Relaxed structures: Im-3m Mo(110) on Pm-3m BaSnO3(100)

12 cells of Mo(110) on 5 of BaSnO3(100), with [001] along [012]; the film is strained by +3.5% and −2.4% in the plane and −0.4% along its normal. The learned potential PET-MAD placed the film on the substrate, for up to three pairs of terminations. DFT then relaxed up to 6 Å on each side of the interface, with the rest of the substrate held and the rest of the film rigid, and the same atoms of each slab alone.

The interface (Ba25Mo72O75Sn25), relaxed in r2SCAN+rVV10:
197
Lattice="4.1233 8.2465 0 -8.2465 4.1233 0 0 0 46.08" pbc="T T F"
O -2.065 2.06 7.073
O -6.188 6.183 7.073
O -2.065 6.183 7.073
O 2.059 6.183 7.073
O -2.065 10.307 7.073
Ba -8.245 4.122 7.197
Ba -4.122 4.122 7.197
Ba 0.001 4.122 7.197
Ba -4.122 8.245 7.197
Ba 0.001 8.245 7.197
Sn -2.063 2.059 9.112
O 0 2.06 9.133
O -6.184 4.122 9.133
O -2.061 4.122 9.133
Sn -6.186 6.183 9.112
O -4.123 6.183 9.133
Sn -2.063 6.183 9.112
O 0 6.183 9.133
Sn 2.061 6.183 9.112
O -6.184 8.245 9.133
O -2.061 8.245 9.133
O 2.062 8.245 9.133
O -4.123 10.307 9.133
Sn -2.063 10.306 9.112
O 0 10.307 9.133
O -2.063 2.062 11.182
Ba -4.126 4.12 11.211
Ba -0.003 4.12 11.211
O -6.186 6.185 11.182
O -2.063 6.185 11.182
O 2.061 6.185 11.182
Ba -4.126 8.244 11.211
Ba -0.002 8.244 11.211
Ba 4.121 8.244 11.211
O -2.063 10.309 11.182
O -4.123 2.062 13.246
Sn -2.062 2.062 13.246
O 0 2.062 13.246
O -6.185 4.123 13.246
O -2.062 4.123 13.246
O 2.062 4.123 13.246
Sn -6.185 6.185 13.246
O -4.123 6.185 13.246
Sn -2.062 6.185 13.246
O 0 6.185 13.246
Sn 2.062 6.185 13.246
O -2.062 8.247 13.246
O 2.062 8.246 13.246
O -4.123 10.308 13.246
Sn -2.062 10.308 13.246
Ba 0 0 15.307
O -2.062 2.062 15.307
Ba -4.123 4.123 15.307
Ba 0 4.123 15.307
O -6.185 6.185 15.307
O -2.062 6.185 15.307
O 2.062 6.185 15.307
Ba -4.123 8.246 15.307
Ba 0 8.246 15.307
O -2.062 10.308 15.307
O -4.123 2.062 17.369
Sn -2.062 2.062 17.369
O 0 2.062 17.369
O -6.185 4.123 17.369
O -2.062 4.123 17.369
O 2.062 4.123 17.369
Sn -6.185 6.185 17.369
O -4.123 6.185 17.369
Sn -2.062 6.185 17.369
O 0 6.185 17.369
Sn 2.062 6.185 17.369
O -2.062 8.247 17.369
O 2.062 8.246 17.369
O -4.123 10.308 17.369
Sn -2.062 10.308 17.369
Ba 0 0 19.431
O -2.062 2.062 19.431
Ba -4.123 4.123 19.431
Ba 0 4.123 19.431
O -6.185 6.185 19.431
O -2.062 6.185 19.431
O 2.062 6.185 19.431
Ba -4.123 8.246 19.431
Ba 0 8.246 19.431
O -2.062 10.308 19.431
O -0.005 2.017 21.41
O 2.045 4.141 21.443
O -4.119 6.228 21.448
O -4.117 10.322 21.407
O -4.121 2.102 21.549
Sn -2.052 2.051 21.506
O -6.177 4.123 21.542
O -2.043 4.122 21.5
Sn -6.19 6.202 21.466
Sn -2.07 6.186 21.503
Sn 2.085 6.178 21.495
O -2.049 8.236 21.517
O 2.014 8.24 21.516
Sn -2.082 10.307 21.514
O -0.006 6.159 21.566
Ba -0.007 4.035 23.396
Ba -4.154 4.242 23.425
Ba -0.023 8.281 23.44
O -6.219 6.359 23.516
Ba -4.11 12.345 23.532
O -1.769 2.044 23.611
O 2.388 6.142 23.585
Ba -4.094 8.219 23.602
O -2.318 10.165 23.615
O -2.323 6.162 23.672
O 0.064 6.094 24.815
O -4.071 2.182 24.864
O -6.123 4.215 25.13
Sn 1.854 6.213 25.623
Sn -2.269 2.027 25.667
Sn -6.437 6.117 25.716
Sn -1.694 6.169 25.686
Sn -1.763 10.447 25.658
O 1.742 8.232 25.756
O -1.95 8.185 25.887
O -1.745 4.043 26.003
O -0.225 1.609 26.233
O -3.837 5.922 26.845
O -3.845 11.175 26.946
O -4.97 8.398 26.97
Mo -0.907 2.927 27.975
Mo 1.525 8.408 28.009
Mo -7.896 4.634 28.07
Mo -2.398 5.137 28.115
Mo -6.551 7.502 28.15
Mo -1.065 8.029 28.064
Mo -5.202 10.11 28.077
Mo -3.831 2.497 28.244
Mo -5.18 4.961 28.152
Mo 0.299 5.675 28.224
Mo -3.651 7.621 28.159
Mo -2.38 10.494 28.267
Mo -1.689 1.509 30.226
Mo -5.873 3.605 30.335
Mo -3.075 3.883 30.295
Mo -0.321 4.245 30.302
Mo -7.218 6.004 30.286
Mo -4.439 6.306 30.269
Mo -1.679 6.643 30.317
Mo 1.034 7.02 30.272
Mo -5.811 8.735 30.331
Mo -3.103 9.079 30.321
Mo -0.329 9.394 30.301
Mo -4.492 11.507 30.291
Mo -3.763 2.52 32.504
Mo -1.013 2.879 32.493
Mo -7.901 4.611 32.504
Mo -5.122 4.943 32.51
Mo -2.397 5.274 32.504
Mo 0.372 5.625 32.505
Mo -6.503 7.335 32.49
Mo -3.75 7.695 32.516
Mo -1.009 8.02 32.506
Mo 1.735 8.384 32.499
Mo -5.149 10.108 32.506
Mo -2.392 10.451 32.501
Mo -1.699 1.506 34.71
Mo -5.822 3.567 34.71
Mo -3.073 3.911 34.71
Mo -0.324 4.254 34.71
Mo -7.196 5.972 34.71
Mo -4.447 6.316 34.71
Mo -1.699 6.66 34.71
Mo 1.05 7.003 34.71
Mo -5.822 8.721 34.71
Mo -3.073 9.065 34.71
Mo -0.324 9.408 34.71
Mo -4.447 11.47 34.71
Mo -3.761 2.537 36.941
Mo -1.012 2.88 36.941
Mo -7.884 4.598 36.941
Mo -5.135 4.942 36.941
Mo -2.386 5.285 36.941
Mo 0.362 5.629 36.941
Mo -6.51 7.347 36.941
Mo -3.761 7.691 36.941
Mo -1.012 8.034 36.941
Mo 1.737 8.378 36.941
Mo -5.135 10.096 36.941
Mo -2.386 10.439 36.941
Mo -1.701 1.509 39.032
Mo -5.824 3.571 39.032
Mo -3.075 3.914 39.032
Mo -0.326 4.258 39.032
Mo -7.199 5.976 39.032
Mo -4.45 6.319 39.032
Mo -1.701 6.663 39.032
Mo 1.048 7.007 39.032
Mo -5.824 8.725 39.032
Mo -3.075 9.068 39.032
Mo -0.326 9.412 39.032
Mo -4.45 11.473 39.032

The strained slab of Im-3m Mo(110) alone (Mo72), relaxed in r2SCAN+rVV10:
72
Lattice="4.1233 8.2465 0 -8.2465 4.1233 0 0 0 24" pbc="T T F"
Mo -3.803 2.45 6.583
Mo -1.054 2.794 6.583
Mo -7.926 4.512 6.583
Mo -5.178 4.856 6.583
Mo -2.429 5.199 6.583
Mo 0.32 5.543 6.583
Mo -6.552 7.261 6.583
Mo -3.803 7.605 6.583
Mo -1.054 7.948 6.583
Mo 1.694 8.292 6.583
Mo -5.178 10.01 6.583
Mo -2.429 10.353 6.583
Mo -1.741 1.42 8.67
Mo -5.864 3.481 8.67
Mo -3.116 3.825 8.67
Mo -0.367 4.168 8.67
Mo -7.239 5.886 8.67
Mo -4.49 6.23 8.67
Mo -1.741 6.574 8.67
Mo 1.008 6.917 8.67
Mo -5.864 8.635 8.67
Mo -3.116 8.979 8.67
Mo -0.367 9.322 8.67
Mo -4.49 11.384 8.67
Mo -3.804 2.45 10.89
Mo -1.055 2.794 10.89
Mo -7.927 4.512 10.89
Mo -5.178 4.856 10.89
Mo -2.429 5.199 10.89
Mo 0.32 5.543 10.89
Mo -6.552 7.261 10.89
Mo -3.804 7.604 10.89
Mo -1.055 7.948 10.89
Mo 1.694 8.292 10.89
Mo -5.178 10.01 10.89
Mo -2.429 10.353 10.89
Mo -1.741 1.42 13.095
Mo -5.865 3.481 13.095
Mo -3.116 3.825 13.095
Mo -0.367 4.168 13.095
Mo -7.239 5.886 13.095
Mo -4.49 6.23 13.095
Mo -1.741 6.574 13.095
Mo 1.008 6.917 13.095
Mo -5.865 8.635 13.095
Mo -3.116 8.979 13.095
Mo -0.367 9.322 13.095
Mo -4.49 11.384 13.095
Mo -3.804 2.451 15.326
Mo -1.055 2.794 15.326
Mo -7.927 4.512 15.326
Mo -5.178 4.856 15.326
Mo -2.429 5.199 15.326
Mo 0.32 5.543 15.326
Mo -6.552 7.261 15.326
Mo -3.804 7.605 15.326
Mo -1.055 7.948 15.326
Mo 1.694 8.292 15.326
Mo -5.178 10.01 15.326
Mo -2.429 10.354 15.326
Mo -1.744 1.423 17.417
Mo -5.867 3.485 17.417
Mo -3.118 3.828 17.417
Mo -0.369 4.172 17.417
Mo -7.241 5.89 17.417
Mo -4.492 6.234 17.417
Mo -1.744 6.577 17.417
Mo 1.005 6.921 17.417
Mo -5.867 8.639 17.417
Mo -3.118 8.982 17.417
Mo -0.369 9.326 17.417
Mo -4.492 11.388 17.417
